Relaxed structures from a DFT study of Cl substituting for Si at the (101) twin boundary in C54 TiSi2

They can include metastable forms and reference structures, such as a clean host or a free molecule. Learned potentials proposed many of the starting structures, and made any amorphous part.

A periodic cell (ClSi111Ti56), relaxed in r2SCAN with the first 20 atoms held:
168
Lattice="8.228 4.885 0 -8.228 4.885 0 0 0 28.9399" pbc="T T T"
Si 2.457 2.661 0
Ti -3.067 2.868 0
Si -0.41 2.869 0
Si -6.571 5.103 0
Si 1.657 5.103 0
Si -3.704 5.312 0
Ti -1.047 5.31 0
Si 4.524 5.312 0
Ti 7.181 5.31 0
Si 2.457 7.546 0
Ti -3.067 7.753 0
Si -0.41 7.754 0
Ti 1.037 1.695 1.979
Ti -5.151 4.137 1.979
Ti 3.077 4.137 1.979
Ti 1.037 6.58 1.979
Ti 1.037 1.695 26.961
Ti -5.151 4.137 26.961
Ti 3.077 4.137 26.961
Ti 1.037 6.58 26.961
Si 0.29 4.135 2.035
Si -4.405 6.577 2.035
Si 3.823 6.577 2.035
Si 0.291 9.02 2.035
Si -1.761 1.705 2.064
Si -2.353 4.148 2.064
Si 5.874 4.148 2.064
Si -1.76 6.591 2.064
Si -0.306 0.541 4.121
Si -3.807 2.983 4.121
Ti -1.029 2.981 4.123
Si 1.762 2.954 4.089
Si 4.421 2.983 4.121
Si -5.876 5.397 4.089
Ti -3.086 5.423 4.123
Si -0.306 5.425 4.122
Si 2.352 5.397 4.089
Ti 5.143 5.424 4.122
Si 1.762 7.839 4.09
Ti -1.027 7.867 4.122
Si -2.361 1.823 6.193
Si 0.311 1.805 6.185
Si -4.428 4.245 6.183
Ti 1.026 4.246 6.163
Si 3.801 4.247 6.184
Si -1.753 4.264 6.192
Si 6.474 4.264 6.191
Ti -5.14 6.686 6.163
Si -2.358 6.707 6.189
Si 0.313 6.689 6.185
Ti 3.087 6.688 6.164
Ti 1.027 9.131 6.165
Si 2.354 3.074 8.239
Si -6.472 5.515 8.248
Si -3.796 5.528 8.241
Si 1.75 5.519 8.246
Si 4.423 5.53 8.25
Si 2.364 7.958 8.249
Ti -1.025 0.645 8.27
Ti -3.088 3.09 8.277
Si -0.308 3.089 8.251
Ti 5.143 3.087 8.268
Ti -1.027 5.534 8.274
Si -0.309 7.971 8.251
Si -1.76 1.936 10.335
Ti 1.028 1.913 10.323
Ti -5.144 4.354 10.326
Si 0.305 4.359 10.322
Ti 3.074 4.356 10.311
Si 5.874 4.384 10.337
Si -4.443 6.789 10.28
Ti 1.034 6.799 10.328
Si 3.81 6.791 10.321
Si 0.316 9.231 10.31
Si -2.35 4.395 10.35
Si -1.738 6.829 10.35
Si 4.332 3.247 12.276
Si -0.255 0.737 12.371
Si -3.82 3.194 12.393
Ti -1.027 3.174 12.417
Si 1.748 3.195 12.392
Si -5.85 5.64 12.406
Si -0.267 5.635 12.418
Si 2.366 5.632 12.399
Si 1.764 8.077 12.389
Ti 5.184 5.629 12.468
Ti -3.045 5.653 12.477
Ti -1.06 8.08 12.475
Si 0.409 2.012 14.47
Ti 3.15 2.044 14.469
Si -2.5 2.234 14.47
Ti -7.185 4.455 14.47
Si -4.472 4.462 14.47
Si -1.664 4.46 14.47
Ti 1.041 4.452 14.47
Si 3.715 4.491 14.47
Si 6.711 4.883 14.47
Si 0.459 6.904 14.47
Ti 3.084 6.922 14.469
Cl -2.575 7.041 14.469
Si -3.819 3.194 16.546
Ti -1.026 3.175 16.523
Si 1.748 3.195 16.547
Si -5.849 5.64 16.533
Si -0.268 5.635 16.522
Si 2.368 5.632 16.54
Ti 5.184 5.629 16.472
Ti -3.045 5.653 16.462
Ti -1.059 8.08 16.465
Si -0.255 0.738 16.569
Si 1.764 8.077 16.55
Si 4.333 3.247 16.663
Si -1.76 1.935 18.603
Ti 1.029 1.913 18.616
Ti -5.144 4.354 18.614
Si -2.35 4.395 18.589
Si 0.306 4.359 18.618
Ti 3.074 4.357 18.628
Si 5.874 4.383 18.602
Si -1.737 6.828 18.589
Ti 1.035 6.8 18.612
Si 3.81 6.792 18.618
Si 0.316 9.232 18.63
Si -4.443 6.789 18.659
Ti -1.026 0.645 20.669
Ti -3.087 3.09 20.663
Si -0.308 3.089 20.688
Si 2.355 3.075 20.701
Ti 5.144 3.087 20.672
Si -6.473 5.516 20.692
Si -3.795 5.527 20.698
Ti -1.027 5.534 20.666
Si 1.749 5.519 20.694
Si 4.424 5.53 20.69
Si -0.309 7.971 20.689
Si 2.365 7.959 20.69
Si -2.362 1.823 22.747
Si -1.752 4.263 22.747
Si 6.475 4.264 22.748
Si 0.312 1.805 22.755
Si -4.428 4.245 22.756
Ti 1.026 4.247 22.777
Si 3.801 4.247 22.755
Ti -5.14 6.686 22.777
Si -2.359 6.707 22.751
Si 0.313 6.69 22.755
Ti 3.087 6.688 22.776
Ti 1.027 9.131 22.774
Si -0.306 0.541 24.819
Si -3.807 2.983 24.819
Ti -1.029 2.98 24.817
Si 4.421 2.983 24.819
Ti -3.086 5.423 24.817
Si -0.307 5.425 24.818
Ti 5.143 5.424 24.817
Ti -1.028 7.866 24.817
Si 1.762 2.955 24.851
Si -5.876 5.397 24.851
Si 2.352 5.397 24.851
Si 1.762 7.84 24.85
Si -1.759 1.705 26.876
Si -2.355 4.148 26.875
Si 0.291 4.135 26.905
Si 5.873 4.148 26.875
Si -4.405 6.577 26.905
Si -1.759 6.59 26.875
Si 3.823 6.577 26.905
Si 0.291 9.02 26.905

A periodic cell (ClSi111Ti56), relaxed in r2SCAN with the first 20 atoms held:
168
Lattice="8.228 4.885 0 -8.228 4.885 0 0 0 28.9399" pbc="T T T"
Si 2.457 2.661 0
Ti -3.067 2.868 0
Si -0.41 2.869 0
Si -6.571 5.103 0
Si 1.657 5.103 0
Si -3.704 5.312 0
Ti -1.047 5.31 0
Si 4.524 5.312 0
Ti 7.181 5.31 0
Si 2.457 7.546 0
Ti -3.067 7.753 0
Si -0.41 7.754 0
Ti 1.037 1.695 1.979
Ti -5.151 4.137 1.979
Ti 3.077 4.137 1.979
Ti 1.037 6.58 1.979
Ti 1.037 1.695 26.961
Ti -5.151 4.137 26.961
Ti 3.077 4.137 26.961
Ti 1.037 6.58 26.961
Si 0.291 4.135 2.034
Si -4.404 6.577 2.035
Si 3.824 6.577 2.034
Si 0.29 9.02 2.034
Si -1.761 1.705 2.064
Si -2.353 4.148 2.064
Si 5.875 4.147 2.063
Si -1.761 6.59 2.063
Si -0.307 0.54 4.121
Si -3.808 2.984 4.12
Ti -1.028 2.981 4.123
Si 1.762 2.954 4.088
Si 4.421 2.984 4.12
Si -5.876 5.398 4.09
Ti -3.086 5.424 4.122
Si -0.308 5.425 4.12
Si 2.352 5.397 4.089
Ti 5.141 5.424 4.121
Si 1.762 7.84 4.088
Ti -1.028 7.865 4.121
Si -2.359 1.821 6.19
Si 0.313 1.802 6.18
Si -4.424 4.248 6.184
Ti 1.028 4.242 6.163
Si 3.802 4.247 6.185
Si -1.754 4.265 6.191
Si 6.469 4.264 6.187
Ti -5.139 6.689 6.164
Si -2.36 6.705 6.193
Si 0.316 6.684 6.176
Ti 3.088 6.689 6.164
Ti 1.026 9.127 6.164
Si -0.308 3.087 8.243
Si 2.359 3.078 8.249
Si -6.466 5.518 8.238
Si 1.752 5.519 8.244
Si -0.329 7.96 8.228
Si 2.366 7.956 8.246
Ti -1.029 0.644 8.262
Ti -3.087 3.094 8.272
Ti 5.141 3.09 8.274
Si -3.807 5.534 8.253
Ti -1.03 5.531 8.275
Si 4.42 5.533 8.25
Si 0.363 9.205 10.231
Ti 1.022 1.909 10.315
Si -1.785 1.961 10.317
Si 0.301 4.348 10.31
Ti -5.145 4.36 10.326
Si -2.36 4.394 10.344
Ti 3.096 4.369 10.319
Si 5.872 4.385 10.347
Si -4.413 6.798 10.325
Ti 1.032 6.785 10.329
Si 3.809 6.805 10.323
Si -1.746 6.829 10.355
Si -0.356 0.656 12.143
Si 1.85 3.267 12.296
Si -3.836 3.204 12.418
Ti -1.027 3.158 12.45
Si 4.418 3.197 12.425
Si -5.888 5.639 12.376
Si -0.296 5.614 12.427
Ti 5.169 5.645 12.448
Si 2.376 5.678 12.382
Si 1.737 8.092 12.4
Ti -3.07 5.633 12.462
Ti -1.045 8.059 12.489
Ti 2.987 2.048 14.47
Cl 0.306 2.095 14.471
Si -2.55 2.22 14.47
Ti 1.043 4.418 14.47
Ti -7.226 4.527 14.469
Si -4.518 4.494 14.47
Si 3.726 4.481 14.47
Si -1.707 4.603 14.47
Si 6.466 4.63 14.47
Si 0.409 6.897 14.47
Ti 3.055 6.93 14.47
Si -2.481 7.081 14.47
Si -3.836 3.203 16.521
Ti -1.026 3.159 16.49
Si 4.419 3.197 16.514
Ti -3.07 5.633 16.478
Si -0.297 5.614 16.512
Ti 5.168 5.645 16.492
Ti -1.045 8.059 16.451
Si 1.735 8.092 16.539
Si 1.848 3.268 16.643
Si -5.885 5.639 16.564
Si 2.377 5.678 16.558
Si -0.359 0.657 16.799
Ti 1.022 1.909 18.625
Si -1.785 1.961 18.622
Si 0.301 4.349 18.629
Ti -5.145 4.36 18.613
Si -2.361 4.394 18.595
Ti 3.096 4.369 18.621
Si 5.872 4.384 18.592
Si -4.413 6.799 18.615
Si -1.746 6.828 18.584
Ti 1.032 6.785 18.611
Si 3.809 6.805 18.617
Si 0.364 9.206 18.71
Ti -1.029 0.644 20.678
Ti -3.087 3.093 20.668
Si -0.307 3.087 20.697
Si 2.36 3.079 20.691
Ti 5.141 3.09 20.665
Si -6.467 5.519 20.702
Si -3.806 5.534 20.687
Ti -1.03 5.531 20.665
Si 1.752 5.52 20.696
Si 4.42 5.533 20.69
Si -0.329 7.96 20.712
Si 2.367 7.956 20.694
Si -2.36 1.821 22.75
Si -1.753 4.265 22.748
Si -2.361 6.705 22.747
Si 0.313 1.803 22.76
Si -4.424 4.248 22.756
Ti 1.028 4.243 22.776
Si 3.802 4.248 22.755
Si 6.469 4.264 22.752
Ti -5.139 6.69 22.776
Si 0.317 6.685 22.764
Ti 3.087 6.689 22.776
Ti 1.027 9.128 22.776
Si -0.307 0.539 24.819
Si -3.808 2.983 24.82
Ti -1.028 2.981 24.817
Si 4.421 2.983 24.82
Ti -3.086 5.424 24.817
Si -0.308 5.425 24.82
Ti 5.141 5.423 24.819
Ti -1.029 7.865 24.819
Si 1.762 2.955 24.852
Si -5.876 5.398 24.851
Si 2.352 5.398 24.852
Si 1.762 7.841 24.852
Si -1.76 1.705 26.876
Si -2.355 4.148 26.876
Si 0.291 4.135 26.906
Si 5.874 4.147 26.876
Si -4.405 6.577 26.905
Si -1.76 6.59 26.876
Si 3.823 6.578 26.906
Si 0.291 9.02 26.906

A periodic cell (ClSi111Ti56), relaxed in r2SCAN with the first 20 atoms held:
168
Lattice="8.228 4.885 0 -8.228 4.885 0 0 0 28.9399" pbc="T T T"
Si 2.457 2.661 0
Ti -3.067 2.868 0
Si -0.41 2.869 0
Si -6.571 5.103 0
Si 1.657 5.103 0
Si -3.704 5.312 0
Ti -1.047 5.31 0
Si 4.524 5.312 0
Ti 7.181 5.31 0
Si 2.457 7.546 0
Ti -3.067 7.753 0
Si -0.41 7.754 0
Ti 1.037 1.695 1.979
Ti -5.151 4.137 1.979
Ti 3.077 4.137 1.979
Ti 1.037 6.58 1.979
Ti 1.037 1.695 26.961
Ti -5.151 4.137 26.961
Ti 3.077 4.137 26.961
Ti 1.037 6.58 26.961
Si 0.29 4.135 2.037
Si -4.404 6.577 2.038
Si 3.824 6.577 2.037
Si 0.289 9.02 2.038
Si -1.761 1.705 2.067
Si -2.354 4.148 2.067
Si 5.874 4.148 2.067
Si -1.761 6.591 2.066
Si -0.307 0.541 4.126
Si -3.809 2.981 4.124
Ti -1.031 2.982 4.129
Si 1.76 2.956 4.094
Si 4.419 2.983 4.125
Si -5.876 5.399 4.092
Ti -3.085 5.423 4.128
Si -0.306 5.426 4.125
Si 2.353 5.399 4.094
Ti 5.143 5.424 4.128
Si 1.76 7.842 4.095
Ti -1.031 7.867 4.127
Si -2.365 1.824 6.202
Si 0.308 1.802 6.191
Si -4.429 4.246 6.186
Ti 1.024 4.245 6.172
Si 3.802 4.247 6.188
Si -1.756 4.264 6.2
Si 6.475 4.267 6.201
Ti -5.147 6.686 6.175
Si -2.359 6.708 6.198
Si 0.309 6.692 6.185
Ti 3.084 6.691 6.177
Ti 1.029 9.135 6.177
Si -0.322 3.086 8.249
Si 2.35 3.081 8.249
Si -3.799 5.524 8.236
Si 1.755 5.521 8.247
Si -0.307 7.978 8.248
Ti -1.033 0.653 8.287
Ti -3.088 3.092 8.292
Ti 5.146 3.094 8.28
Si -6.48 5.528 8.274
Ti -1.024 5.533 8.284
Si 4.418 5.533 8.259
Si 2.359 7.974 8.268
Si -4.339 6.828 10.249
Si 0.275 4.352 10.302
Ti 3.071 4.35 10.329
Ti 1.017 6.791 10.313
Si 3.803 6.805 10.325
Si 0.245 9.228 10.323
Ti 1.051 1.902 10.382
Si -1.777 1.952 10.354
Ti -5.172 4.386 10.379
Si -2.359 4.39 10.364
Si 5.868 4.393 10.365
Si -1.748 6.834 10.359
Si -0.45 0.759 12.443
Si -3.83 3.19 12.429
Si 4.401 3.212 12.425
Si 1.66 3.421 12.355
Cl -5.935 5.645 12.382
Si -0.296 5.641 12.438
Si 2.453 5.637 12.402
Si 1.682 7.86 12.436
Ti -1.043 3.199 12.463
Ti -3.09 5.645 12.458
Ti 5.127 5.642 12.483
Ti -1.035 8.079 12.476
Ti 3.045 1.981 14.4
Ti -7.142 4.484 14.423
Si 0.353 2.033 14.484
Si -2.467 2.242 14.467
Si 3.705 4.447 14.486
Ti 1.035 4.475 14.491
Si 6.537 4.646 14.481
Si -1.671 4.661 14.474
Si 0.379 6.908 14.511
Ti 3.065 6.916 14.477
Si -2.46 7.083 14.464
Si -4.402 4.433 14.557
Si -0.288 0.744 16.507
Ti -1.03 3.19 16.466
Si 1.767 3.188 16.54
Si 4.416 3.189 16.512
Si -5.856 5.647 16.526
Ti -3.055 5.638 16.491
Si -0.288 5.633 16.539
Si 2.354 5.639 16.547
Ti 5.147 5.637 16.451
Ti -1.046 8.076 16.459
Si 1.76 8.09 16.538
Si -3.813 3.189 16.562
Si -1.756 1.932 18.573
Ti 1.036 1.908 18.598
Si 0.314 4.348 18.615
Ti 3.085 4.349 18.602
Ti -5.147 4.356 18.603
Si -2.346 4.377 18.587
Si 5.871 4.378 18.569
Si -4.417 6.79 18.609
Si -1.756 6.821 18.582
Ti 1.033 6.797 18.605
Si 3.801 6.79 18.622
Si 0.303 9.235 18.602
Ti -1.028 0.643 20.65
Ti -3.084 3.085 20.657
Si -0.309 3.083 20.676
Si 2.364 3.071 20.681
Ti 5.144 3.088 20.653
Si -6.476 5.515 20.68
Si -3.801 5.527 20.676
Ti -1.023 5.529 20.657
Si 1.754 5.513 20.681
Si 4.428 5.526 20.675
Si -0.308 7.97 20.675
Si 2.362 7.957 20.681
Si -2.36 1.818 22.738
Si 0.313 1.802 22.745
Si -4.424 4.245 22.745
Si 3.804 4.244 22.746
Si -1.752 4.26 22.738
Si 6.477 4.261 22.737
Si -2.36 6.703 22.737
Si 0.312 6.688 22.746
Ti 1.029 4.243 22.766
Ti -5.141 6.686 22.767
Ti 3.088 6.686 22.766
Ti 1.029 9.129 22.766
Si -0.305 0.539 24.813
Si -3.807 2.982 24.813
Ti -1.029 2.979 24.811
Si 1.761 2.954 24.847
Si 4.421 2.982 24.812
Si -5.874 5.397 24.847
Ti -3.084 5.422 24.811
Si -0.305 5.424 24.813
Si 2.354 5.397 24.846
Ti 5.144 5.422 24.811
Si 1.761 7.839 24.847
Ti -1.028 7.864 24.811
Si -1.758 1.705 26.873
Si -2.356 4.147 26.873
Si 0.29 4.135 26.902
Si 5.872 4.147 26.872
Si -4.404 6.577 26.903
Si -1.758 6.59 26.873
Si 3.824 6.577 26.902
Si 0.291 9.02 26.903

A periodic cell (ClSi111Ti56), relaxed in r2SCAN with the first 20 atoms held:
168
Lattice="8.228 4.885 0 -8.228 4.885 0 0 0 28.9399" pbc="T T T"
Si 2.457 2.661 0
Ti -3.067 2.868 0
Si -0.41 2.869 0
Si -6.571 5.103 0
Si 1.657 5.103 0
Si -3.704 5.312 0
Ti -1.047 5.31 0
Si 4.524 5.312 0
Ti 7.181 5.31 0
Si 2.457 7.546 0
Ti -3.067 7.753 0
Si -0.41 7.754 0
Ti 1.037 1.695 1.979
Ti -5.151 4.137 1.979
Ti 3.077 4.137 1.979
Ti 1.037 6.58 1.979
Ti 1.037 1.695 26.961
Ti -5.151 4.137 26.961
Ti 3.077 4.137 26.961
Ti 1.037 6.58 26.961
Si 0.292 4.134 2.034
Si -4.404 6.576 2.034
Si 3.824 6.576 2.035
Si 0.293 9.018 2.033
Si -1.761 1.704 2.063
Si -2.352 4.147 2.064
Si 5.876 4.146 2.064
Si -1.76 6.589 2.064
Si -0.308 0.532 4.112
Si -3.806 2.981 4.121
Ti -1.025 2.975 4.122
Si 1.769 2.954 4.086
Si 4.424 2.981 4.12
Si -5.872 5.394 4.091
Ti -3.083 5.423 4.123
Si -0.302 5.42 4.118
Si 2.355 5.396 4.091
Ti 5.146 5.421 4.123
Si 1.766 7.838 4.089
Ti -1.025 7.861 4.122
Si -2.356 1.814 6.191
Si 0.335 1.79 6.16
Si -4.418 4.246 6.186
Ti 1.035 4.242 6.16
Si 3.814 4.245 6.18
Si -1.755 4.261 6.182
Si 6.481 4.261 6.192
Ti -5.134 6.686 6.165
Si -2.356 6.705 6.195
Si 0.315 6.683 6.18
Ti 3.094 6.687 6.169
Ti 1.033 9.123 6.168
Si -0.351 3.041 8.162
Si 2.371 3.075 8.249
Si -6.474 5.516 8.246
Si 1.795 5.549 8.225
Si -0.296 7.958 8.248
Si 2.384 7.974 8.247
Ti -1.017 0.624 8.28
Ti -3.075 3.087 8.279
Ti 5.142 3.092 8.277
Si -3.802 5.529 8.256
Ti -1.013 5.515 8.265
Si 4.435 5.529 8.258
Si 0.397 4.264 10.071
Ti 1.045 1.884 10.327
Ti -5.133 4.353 10.331
Si -2.341 4.377 10.337
Ti 3.089 4.356 10.326
Si -4.42 6.792 10.332
Si 3.841 6.8 10.327
Si -1.824 6.863 10.277
Si 0.319 9.209 10.326
Si -1.73 1.945 10.364
Si 5.877 4.403 10.353
Ti 1.021 6.757 10.364
Cl -0.154 5.65 12.32
Si -0.286 0.75 12.426
Si -3.811 3.202 12.431
Si 1.827 3.168 12.392
Si 4.421 3.196 12.441
Si -5.87 5.627 12.403
Si 2.553 5.635 12.401
Si 1.825 8.089 12.411
Ti -1.005 3.255 12.478
Ti -3.042 5.639 12.453
Ti 5.2 5.64 12.48
Ti -1 8.01 12.459
Ti 1.025 4.511 14.417
Si 0.393 2.05 14.472
Ti 3.078 2.031 14.474
Si -2.413 2.208 14.476
Ti -7.172 4.491 14.474
Si -4.487 4.481 14.487
Si 3.73 4.47 14.49
Si 6.58 4.615 14.465
Ti 3.069 6.918 14.478
Si -2.416 7.057 14.503
Si -1.739 4.644 14.555
Si 0.439 6.981 14.709
Si -0.295 0.759 16.516
Si -3.833 3.198 16.538
Ti -1.051 3.189 16.501
Si 1.738 3.211 16.537
Si 4.383 3.203 16.537
Ti -3.107 5.648 16.523
Si 2.34 5.64 16.547
Ti 5.147 5.643 16.467
Ti -1.066 8.1 16.521
Si -0.365 5.634 16.582
Si -5.882 5.657 16.554
Si 1.77 8.108 16.574
Si -1.77 1.938 18.597
Ti 1.017 1.924 18.612
Ti -5.15 4.364 18.621
Si -2.365 4.378 18.603
Si 0.306 4.357 18.628
Ti 3.069 4.366 18.612
Si 5.86 4.388 18.595
Si -4.437 6.807 18.628
Si -1.779 6.826 18.61
Ti 1.021 6.803 18.624
Si 3.797 6.8 18.623
Si 0.294 9.247 18.619
Ti -1.037 0.652 20.67
Ti -3.098 3.092 20.671
Si -0.323 3.09 20.688
Si 2.35 3.08 20.692
Ti 5.128 3.095 20.672
Si -6.486 5.524 20.689
Si -3.813 5.534 20.69
Ti -1.033 5.536 20.671
Si 1.745 5.524 20.695
Si 4.415 5.535 20.688
Si -0.32 7.98 20.686
Si 2.351 7.965 20.693
Si -2.367 1.823 22.749
Si -1.761 4.265 22.749
Si 6.468 4.266 22.748
Si -2.367 6.709 22.749
Si 0.306 1.808 22.754
Ti 1.02 4.25 22.776
Si -4.433 4.252 22.757
Si 3.794 4.251 22.756
Ti -5.147 6.692 22.774
Si 0.306 6.694 22.753
Ti 3.082 6.692 22.776
Ti 1.02 9.135 22.776
Si -0.31 0.543 24.819
Si -3.811 2.985 24.819
Ti -1.032 2.984 24.817
Si 4.416 2.985 24.819
Ti -3.089 5.425 24.818
Si -0.309 5.429 24.819
Ti 5.138 5.425 24.819
Ti -1.032 7.869 24.817
Si 1.758 2.958 24.851
Si -5.879 5.401 24.852
Si 2.348 5.401 24.852
Si 1.758 7.843 24.851
Si -1.76 1.706 26.876
Si -2.355 4.149 26.876
Si 0.29 4.136 26.905
Si 5.872 4.149 26.876
Si -4.405 6.578 26.905
Si -1.76 6.591 26.876
Si 3.822 6.578 26.906
Si 0.289 9.021 26.905

A slab (ClSi111Ti56), relaxed in r2SCAN with the first 20 atoms held:
168
Lattice="8.228 4.885 0 -8.228 4.885 0 0 0 39.89" pbc="T T F"
Ti 1.039 1.684 16.907
Ti -5.15 4.126 16.907
Ti 3.078 4.126 16.907
Ti 1.039 6.569 16.907
Si 2.454 2.659 18.899
Ti -3.07 2.854 18.903
Si -0.406 2.855 18.904
Si -6.565 5.101 18.899
Si 1.663 5.101 18.899
Si -3.705 5.297 18.904
Ti -1.041 5.296 18.903
Si 4.523 5.297 18.904
Ti 7.187 5.296 18.903
Si 2.454 7.544 18.899
Ti -3.07 7.739 18.903
Si -0.406 7.74 18.904
Ti 1.041 1.681 20.889
Ti -5.151 4.123 20.889
Ti 3.077 4.123 20.889
Ti 1.041 6.566 20.889
Si 1.535 3.139 6.353
Si -3.586 3.261 6.38
Si -5.61 5.852 6.443
Si 1.377 8.614 6.446
Si -0.475 0.764 6.52
Ti -1.056 3.183 6.485
Si 4.449 3.211 6.492
Ti 5.183 5.648 6.527
Ti -3.049 5.659 6.498
Ti -1.137 8.082 6.506
Si -0.471 5.65 6.57
Si 2.788 6.592 6.588
Ti 3.065 4.389 8.393
Ti 1.035 1.869 8.507
Ti -5.154 4.319 8.468
Si -2.343 4.337 8.542
Si 0.346 4.342 8.482
Si -4.417 6.806 8.55
Ti 1.013 6.822 8.471
Si -1.749 1.907 8.562
Si 5.852 4.337 8.569
Si -1.793 6.781 8.57
Si 0.235 9.231 8.594
Si 3.916 6.777 8.693
Ti -1.031 0.628 10.637
Ti -3.078 3.066 10.629
Si -0.279 3.076 10.615
Si 2.376 3.11 10.574
Ti 5.145 3.06 10.64
Si -6.47 5.531 10.617
Si -3.818 5.504 10.629
Ti -1.031 5.507 10.622
Si 1.74 5.545 10.587
Si 2.354 7.979 10.613
Si 4.414 5.486 10.684
Si -0.309 7.946 10.651
Si -2.358 1.799 12.707
Si 0.309 1.799 12.692
Si -4.423 4.237 12.703
Si -1.74 4.242 12.701
Ti 1.035 4.24 12.694
Si 3.793 4.232 12.72
Si 6.478 4.237 12.706
Ti -5.142 6.684 12.692
Si -2.364 6.677 12.705
Si 0.315 6.677 12.7
Ti 3.081 6.678 12.7
Ti 1.028 9.123 12.704
Si -0.3 0.524 14.766
Si 1.759 2.946 14.787
Si -3.807 2.964 14.767
Ti -1.028 2.963 14.773
Si 4.422 2.961 14.772
Si -5.87 5.39 14.787
Ti -3.081 5.402 14.774
Si -0.303 5.407 14.766
Si 2.354 5.39 14.793
Ti 5.146 5.404 14.774
Ti -1.028 7.848 14.773
Si 1.76 7.832 14.791
Si -1.756 1.691 16.836
Si -2.354 4.133 16.836
Si 5.875 4.133 16.836
Si -1.757 6.575 16.836
Si 0.292 4.123 16.863
Si -4.404 6.565 16.864
Si 3.824 6.565 16.862
Si 0.292 9.009 16.862
Si 0.291 4.122 20.944
Si -4.402 6.563 20.943
Si 3.826 6.564 20.944
Si 0.292 9.006 20.943
Si -1.756 1.69 20.973
Si -2.356 4.133 20.973
Si 5.874 4.133 20.972
Si -1.756 6.575 20.972
Si -0.305 0.524 23.038
Si 1.76 2.939 23.003
Si -3.807 2.967 23.038
Ti -1.03 2.967 23.038
Si 4.423 2.966 23.036
Si -5.871 5.382 23.004
Ti -3.08 5.408 23.039
Si -0.303 5.411 23.038
Si 2.356 5.382 23.004
Ti 5.147 5.406 23.037
Si 1.761 7.824 23.005
Ti -1.03 7.85 23.038
Si -2.361 1.806 25.109
Si 0.314 1.789 25.107
Si -4.421 4.231 25.109
Si -1.748 4.249 25.117
Ti 1.033 4.229 25.085
Si 3.802 4.227 25.104
Si 6.48 4.248 25.115
Ti -5.142 6.671 25.086
Si -2.364 6.693 25.118
Si 0.31 6.674 25.109
Ti 3.086 6.672 25.087
Ti 1.032 9.115 25.085
Ti -1.034 0.629 27.201
Ti -3.082 3.069 27.197
Si -0.306 3.074 27.173
Si 2.374 3.059 27.176
Ti 5.149 3.075 27.213
Si -6.477 5.503 27.171
Si -3.809 5.517 27.19
Ti -1.026 5.523 27.207
Si 1.75 5.502 27.17
Si 4.44 5.506 27.164
Si 2.359 7.943 27.167
Si -0.311 7.959 27.184
Ti 1.033 1.893 29.243
Ti 1.042 6.786 29.249
Si 3.799 6.758 29.199
Si -1.731 1.926 29.281
Ti -5.163 4.336 29.255
Si 0.295 4.335 29.251
Ti 3.075 4.328 29.265
Si -2.344 4.37 29.27
Si 5.843 4.387 29.319
Si -4.407 6.778 29.273
Si -1.743 6.825 29.305
Si 0.292 9.22 29.266
Si -3.906 3.162 31.191
Si -0.27 0.716 31.297
Si 1.736 3.159 31.34
Si -5.919 5.643 31.321
Si -0.217 5.631 31.344
Si 2.388 5.597 31.338
Ti -1.029 3.2 31.361
Si 4.472 3.18 31.378
Ti -3.037 5.582 31.417
Si 1.729 8.062 31.366
Ti 5.21 5.678 31.498
Ti -1.041 8.027 31.465
Si -2.729 2.875 33.272
Si 3.709 4.442 33.343
Si -4.62 4.489 33.337
Ti 3.026 2.02 33.38
Ti 1.117 4.391 33.42
Ti -7.23 4.583 33.401
Si -1.377 4.872 33.438
Ti 3.094 6.894 33.378
Si 0.555 6.904 33.479
Si -2.69 6.917 33.61
Si -1.15 8.532 34.105
Cl 1.007 2.05 34.678
